Relaxed structures from a DFT study of CH3CH2CH2CH2 adsorbed on Al-terminated Al3Ti(110)

They can include metastable forms and reference structures, such as a clean host or a free molecule. Learned potentials proposed many of the starting structures, and made any amorphous part.

A slab (Al66C4H9Ti18), relaxed in rev-vdW-DF2 with the first 48 atoms held:
97
Lattice="10.842 0 0 -2.7105 12.9145 0 0 0 25" pbc="T T F"
Al 1.355 2.152 6
Al 4.066 2.152 6
Al 6.776 2.152 6
Al 9.487 2.152 6
Al -1.355 6.457 6
Al 1.355 6.457 6
Al 4.066 6.457 6
Al 6.776 6.457 6
Al -1.355 10.762 6
Al 1.355 10.762 6
Al 4.066 10.762 6
Al 6.776 10.762 6
Al 0 0 7.355
Ti 2.711 0 7.355
Al 5.421 0 7.355
Ti 8.132 0 7.355
Ti 0 4.305 7.355
Al 2.71 4.305 7.355
Ti 5.421 4.305 7.355
Al 8.132 4.305 7.355
Al 0 8.61 7.355
Ti 2.711 8.61 7.355
Al 5.421 8.61 7.355
Ti 8.131 8.61 7.355
Al 1.355 2.152 8.71
Al 4.066 2.152 8.71
Al 6.776 2.152 8.71
Al 9.487 2.152 8.71
Al -1.355 6.457 8.71
Al 1.355 6.457 8.71
Al 4.066 6.457 8.71
Al 6.776 6.457 8.71
Al -1.355 10.762 8.71
Al 1.355 10.762 8.71
Al 4.066 10.762 8.71
Al 6.776 10.762 8.71
Ti 0 0 10.066
Al 2.711 0 10.066
Ti 5.421 0 10.066
Al 8.132 0 10.066
Al 0 4.305 10.066
Ti 2.71 4.305 10.066
Al 5.421 4.305 10.066
Ti 8.132 4.305 10.066
Ti 0 8.61 10.066
Al 2.711 8.61 10.066
Ti 5.421 8.61 10.066
Al 8.131 8.61 10.066
Al 6.769 2.148 11.41
Al 1.351 2.154 11.405
Al 4.061 2.154 11.406
Al 9.484 2.152 11.411
Al 4.071 6.458 11.371
Al 6.778 6.456 11.406
Al 9.484 6.458 11.367
Al -1.351 10.759 11.406
Al 1.36 10.76 11.409
Al 4.07 10.763 11.409
Al 6.784 10.765 11.41
Al 1.355 6.46 11.49
Ti 8.132 -0.001 12.786
Ti -0.02 4.303 12.765
Ti 5.416 4.304 12.771
Ti 2.734 8.616 12.76
Ti 8.138 8.607 12.773
Ti 0.001 12.912 12.787
Al 0.001 0.003 12.969
Al 8.119 4.282 12.953
Al 2.69 4.352 12.987
Al 0.021 8.566 12.965
Al 5.436 8.627 12.954
Al 2.711 12.911 12.968
Al 9.462 6.43 13.994
Al 4.094 6.475 14.001
Al 1.348 2.17 14.056
Al 4.06 2.154 14.055
Al 6.771 2.152 14.068
Al 9.487 2.159 14.066
Al 6.776 6.455 14.053
Al 1.366 10.74 14.063
Al -1.349 10.759 14.058
Al 4.069 10.756 14.064
Al 6.783 10.761 14.067
Al 1.364 6.481 14.362
H 2.574 4.241 16.098
C 1.215 6.624 16.382
H 0.371 7.317 16.561
H 0.163 4.739 16.664
H 2.114 7.14 16.767
C 2.241 4.413 17.14
C 0.999 5.303 17.125
H 1.216 2.499 17.329
H 3.07 4.955 17.631
H 2.925 2.449 17.82
C 2.016 3.07 17.829
H 0.692 5.495 18.171
H 1.713 3.207 18.879

A slab (Al66C4H9Ti18), relaxed in rev-vdW-DF2 with the first 48 atoms held:
97
Lattice="10.842 0 0 -2.7105 12.9145 0 0 0 25" pbc="T T F"
Al 1.355 2.152 6
Al 4.066 2.152 6
Al 6.776 2.152 6
Al 9.487 2.152 6
Al -1.355 6.457 6
Al 1.355 6.457 6
Al 4.066 6.457 6
Al 6.776 6.457 6
Al -1.355 10.762 6
Al 1.355 10.762 6
Al 4.066 10.762 6
Al 6.776 10.762 6
Al 0 0 7.355
Ti 2.711 0 7.355
Al 5.421 0 7.355
Ti 8.132 0 7.355
Ti 0 4.305 7.355
Al 2.71 4.305 7.355
Ti 5.421 4.305 7.355
Al 8.132 4.305 7.355
Al 0 8.61 7.355
Ti 2.711 8.61 7.355
Al 5.421 8.61 7.355
Ti 8.131 8.61 7.355
Al 1.355 2.152 8.71
Al 4.066 2.152 8.71
Al 6.776 2.152 8.71
Al 9.487 2.152 8.71
Al -1.355 6.457 8.71
Al 1.355 6.457 8.71
Al 4.066 6.457 8.71
Al 6.776 6.457 8.71
Al -1.355 10.762 8.71
Al 1.355 10.762 8.71
Al 4.066 10.762 8.71
Al 6.776 10.762 8.71
Ti 0 0 10.066
Al 2.711 0 10.066
Ti 5.421 0 10.066
Al 8.132 0 10.066
Al 0 4.305 10.066
Ti 2.71 4.305 10.066
Al 5.421 4.305 10.066
Ti 8.132 4.305 10.066
Ti 0 8.61 10.066
Al 2.711 8.61 10.066
Ti 5.421 8.61 10.066
Al 8.131 8.61 10.066
Al 4.069 2.151 11.371
Al 6.776 2.152 11.404
Al 9.483 2.154 11.368
Al 1.35 6.457 11.408
Al 4.06 6.452 11.406
Al 6.769 6.46 11.409
Al 9.483 6.459 11.409
Al -1.351 10.763 11.41
Al 1.358 10.76 11.409
Al 4.073 10.758 11.41
Al 6.781 10.764 11.405
Al 1.355 2.155 11.492
Ti 8.137 0.001 12.77
Ti -0.022 4.31 12.758
Ti 5.416 4.303 12.773
Ti 2.711 8.602 12.787
Ti 8.131 8.615 12.786
Ti 0.022 12.91 12.762
Al 0.02 0.045 12.981
Al 2.69 4.258 12.976
Al 8.118 4.323 12.955
Al 0 8.608 12.97
Al 5.421 8.611 12.966
Al 2.724 12.895 12.953
Al 4.094 2.129 14
Al 9.462 2.176 13.996
Al 6.778 2.149 14.051
Al 1.346 6.432 14.062
Al 4.061 6.452 14.056
Al 6.771 6.459 14.068
Al 9.485 6.453 14.063
Al -1.346 10.782 14.063
Al 1.358 10.765 14.064
Al 4.072 10.762 14.069
Al 6.781 10.768 14.053
Al 1.362 2.137 14.365
H 10.666 0.051 16.079
C 1.352 2.318 16.385
H 10.031 2.453 16.619
H 1.595 3.382 16.561
H 2.191 1.73 16.8
C 10.626 0.435 17.117
C 0.052 1.939 17.1
H 8.451 0.513 17.178
C 9.285 0.064 17.743
H -2.102 12.846 17.653
H 6.418 11.889 17.753
H 0.056 2.311 18.143
H 9.217 0.422 18.782

A slab (Al66C4H9Ti18), relaxed in rev-vdW-DF2 with the first 48 atoms held:
97
Lattice="10.842 0 0 -2.7105 12.9145 0 0 0 25" pbc="T T F"
Al 1.355 2.152 6
Al 4.066 2.152 6
Al 6.776 2.152 6
Al 9.487 2.152 6
Al -1.355 6.457 6
Al 1.355 6.457 6
Al 4.066 6.457 6
Al 6.776 6.457 6
Al -1.355 10.762 6
Al 1.355 10.762 6
Al 4.066 10.762 6
Al 6.776 10.762 6
Al 0 0 7.355
Ti 2.711 0 7.355
Al 5.421 0 7.355
Ti 8.132 0 7.355
Ti 0 4.305 7.355
Al 2.71 4.305 7.355
Ti 5.421 4.305 7.355
Al 8.132 4.305 7.355
Al 0 8.61 7.355
Ti 2.711 8.61 7.355
Al 5.421 8.61 7.355
Ti 8.131 8.61 7.355
Al 1.355 2.152 8.71
Al 4.066 2.152 8.71
Al 6.776 2.152 8.71
Al 9.487 2.152 8.71
Al -1.355 6.457 8.71
Al 1.355 6.457 8.71
Al 4.066 6.457 8.71
Al 6.776 6.457 8.71
Al -1.355 10.762 8.71
Al 1.355 10.762 8.71
Al 4.066 10.762 8.71
Al 6.776 10.762 8.71
Ti 0 0 10.066
Al 2.711 0 10.066
Ti 5.421 0 10.066
Al 8.132 0 10.066
Al 0 4.305 10.066
Ti 2.71 4.305 10.066
Al 5.421 4.305 10.066
Ti 8.132 4.305 10.066
Ti 0 8.61 10.066
Al 2.711 8.61 10.066
Ti 5.421 8.61 10.066
Al 8.131 8.61 10.066
Al 9.495 2.149 11.409
Al 1.361 2.158 11.406
Al 4.071 2.153 11.408
Al 6.78 2.151 11.409
Al -1.355 6.458 11.404
Al 1.351 6.458 11.37
Al 6.78 6.456 11.369
Al -1.363 10.766 11.41
Al 1.352 10.764 11.409
Al 4.062 10.761 11.409
Al 6.772 10.76 11.405
Al 4.066 6.454 11.492
Ti 2.71 0.008 12.787
Ti 0.005 4.307 12.773
Ti 5.444 4.3 12.758
Ti 2.689 8.614 12.762
Ti 8.126 8.609 12.771
Ti 5.422 12.909 12.786
Al 0 0 12.966
Al 5.421 0.002 12.969
Al 8.145 4.288 12.955
Al 2.731 4.352 12.976
Al -0.014 8.63 12.953
Al 5.401 8.565 12.982
Al 6.801 6.435 13.998
Al 1.327 6.481 14
Al 1.36 2.158 14.056
Al 4.075 2.178 14.061
Al 6.778 2.157 14.063
Al 9.492 2.151 14.068
Al -1.357 6.461 14.051
Al 4.056 10.743 14.062
Al -1.362 10.763 14.069
Al 1.353 10.76 14.064
Al 6.771 10.757 14.053
Al 4.058 6.472 14.365
H 5.498 8.618 16.074
C 4.076 6.284 16.385
H 3.888 5.208 16.557
H 6.243 6.253 16.623
H 3.209 6.827 16.803
C 5.355 6.726 17.102
C 5.552 8.241 17.113
H 7.727 8.268 17.185
H 4.701 8.707 17.644
C 6.87 8.678 17.744
H 6.974 9.774 17.75
H 5.367 6.356 18.145
H 6.95 8.328 18.785

A slab (Al66C4H9Ti18), relaxed in rev-vdW-DF2 with the first 48 atoms held:
97
Lattice="10.842 0 0 -2.7105 12.9145 0 0 0 25" pbc="T T F"
Al 1.355 2.152 6
Al 4.066 2.152 6
Al 6.776 2.152 6
Al 9.487 2.152 6
Al -1.355 6.457 6
Al 1.355 6.457 6
Al 4.066 6.457 6
Al 6.776 6.457 6
Al -1.355 10.762 6
Al 1.355 10.762 6
Al 4.066 10.762 6
Al 6.776 10.762 6
Al 0 0 7.355
Ti 2.711 0 7.355
Al 5.421 0 7.355
Ti 8.132 0 7.355
Ti 0 4.305 7.355
Al 2.71 4.305 7.355
Ti 5.421 4.305 7.355
Al 8.132 4.305 7.355
Al 0 8.61 7.355
Ti 2.711 8.61 7.355
Al 5.421 8.61 7.355
Ti 8.131 8.61 7.355
Al 1.355 2.152 8.71
Al 4.066 2.152 8.71
Al 6.776 2.152 8.71
Al 9.487 2.152 8.71
Al -1.355 6.457 8.71
Al 1.355 6.457 8.71
Al 4.066 6.457 8.71
Al 6.776 6.457 8.71
Al -1.355 10.762 8.71
Al 1.355 10.762 8.71
Al 4.066 10.762 8.71
Al 6.776 10.762 8.71
Ti 0 0 10.066
Al 2.711 0 10.066
Ti 5.421 0 10.066
Al 8.132 0 10.066
Al 0 4.305 10.066
Ti 2.71 4.305 10.066
Al 5.421 4.305 10.066
Ti 8.132 4.305 10.066
Ti 0 8.61 10.066
Al 2.711 8.61 10.066
Ti 5.421 8.61 10.066
Al 8.131 8.61 10.066
Al 1.36 2.157 11.406
Al 4.07 2.154 11.41
Al 6.78 2.151 11.408
Al 9.494 2.15 11.409
Al -1.354 6.458 11.406
Al 1.353 6.457 11.368
Al 6.781 6.456 11.371
Al -1.363 10.766 11.41
Al 1.352 10.764 11.41
Al 4.062 10.761 11.406
Al 6.772 10.759 11.405
Al 4.066 6.454 11.491
Ti 2.711 0.009 12.787
Ti 0.007 4.307 12.773
Ti 5.445 4.298 12.759
Ti 2.691 8.612 12.764
Ti 8.126 8.61 12.772
Ti 5.423 12.909 12.785
Al 0.001 -0.001 12.965
Al 5.422 0.002 12.97
Al 2.731 4.348 12.965
Al 8.146 4.288 12.955
Al -0.013 8.632 12.953
Al 5.4 8.562 12.987
Al 6.804 6.44 14.002
Al 1.33 6.485 13.995
Al 1.361 2.158 14.056
Al 4.078 2.177 14.064
Al 6.781 2.156 14.063
Al 9.493 2.151 14.067
Al -1.355 6.459 14.054
Al 4.057 10.743 14.056
Al -1.36 10.764 14.07
Al 1.354 10.759 14.065
Al 6.772 10.757 14.053
Al 4.074 6.434 14.36
H 5.259 8.688 16.102
C 3.926 6.29 16.38
H 3.09 5.587 16.558
H 2.852 8.164 16.66
H 4.83 5.785 16.767
C 3.692 7.609 17.123
C 4.925 8.512 17.144
H 3.876 10.414 17.33
H 5.757 7.979 17.638
C 4.682 9.852 17.833
H 5.583 10.484 17.827
H 3.384 7.412 18.168
H 4.377 9.711 18.882

A slab (Al66C4H9Ti18), relaxed in rev-vdW-DF2 with the first 48 atoms held:
97
Lattice="10.842 0 0 -2.7105 12.9145 0 0 0 25" pbc="T T F"
Al 1.355 2.152 6
Al 4.066 2.152 6
Al 6.776 2.152 6
Al 9.487 2.152 6
Al -1.355 6.457 6
Al 1.355 6.457 6
Al 4.066 6.457 6
Al 6.776 6.457 6
Al -1.355 10.762 6
Al 1.355 10.762 6
Al 4.066 10.762 6
Al 6.776 10.762 6
Al 0 0 7.355
Ti 2.711 0 7.355
Al 5.421 0 7.355
Ti 8.132 0 7.355
Ti 0 4.305 7.355
Al 2.71 4.305 7.355
Ti 5.421 4.305 7.355
Al 8.132 4.305 7.355
Al 0 8.61 7.355
Ti 2.711 8.61 7.355
Al 5.421 8.61 7.355
Ti 8.131 8.61 7.355
Al 1.355 2.152 8.71
Al 4.066 2.152 8.71
Al 6.776 2.152 8.71
Al 9.487 2.152 8.71
Al -1.355 6.457 8.71
Al 1.355 6.457 8.71
Al 4.066 6.457 8.71
Al 6.776 6.457 8.71
Al -1.355 10.762 8.71
Al 1.355 10.762 8.71
Al 4.066 10.762 8.71
Al 6.776 10.762 8.71
Ti 0 0 10.066
Al 2.711 0 10.066
Ti 5.421 0 10.066
Al 8.132 0 10.066
Al 0 4.305 10.066
Ti 2.71 4.305 10.066
Al 5.421 4.305 10.066
Ti 8.132 4.305 10.066
Ti 0 8.61 10.066
Al 2.711 8.61 10.066
Ti 5.421 8.61 10.066
Al 8.131 8.61 10.066
Al 1.358 2.153 11.366
Al 4.065 2.154 11.405
Al 6.771 2.153 11.373
Al -1.352 6.455 11.405
Al 1.359 6.458 11.405
Al 4.073 6.461 11.411
Al 6.781 6.454 11.408
Al -1.361 10.767 11.407
Al 1.347 10.76 11.409
Al 4.062 10.762 11.409
Al 6.771 10.763 11.407
Al 9.485 2.15 11.488
Ti 2.706 0.002 12.77
Ti 0.02 4.307 12.769
Ti 5.425 4.306 12.774
Ti 2.71 8.613 12.785
Ti 8.131 8.614 12.786
Ti 5.397 12.909 12.758
Al 10.822 0.044 12.968
Al 2.722 4.326 12.963
Al 8.152 4.262 12.991
Al -0.001 8.615 12.965
Al 5.421 8.616 12.968
Al 2.697 12.897 12.951
Al 6.75 2.13 14.003
Al 1.386 2.168 13.994
Al 4.068 2.152 14.051
Al -1.349 6.454 14.053
Al 1.359 6.465 14.055
Al 4.072 6.461 14.069
Al 6.781 6.459 14.059
Al -1.361 10.767 14.059
Al 1.349 10.766 14.067
Al 4.064 10.77 14.064
Al 6.767 10.785 14.061
Al 9.48 2.143 14.357
H -0.112 4.349 16.103
C 9.56 1.927 16.371
H 9.417 0.843 16.532
H 0.891 2.027 16.518
H 8.677 2.422 16.816
H 2.252 4.131 16.916
C -0.005 2.422 17.054
C 0.092 3.944 17.113
C 1.446 4.455 17.596
H 1.472 5.554 17.643
H -0.717 4.329 17.759
H 0.086 2.011 18.078
H 1.686 4.071 18.601
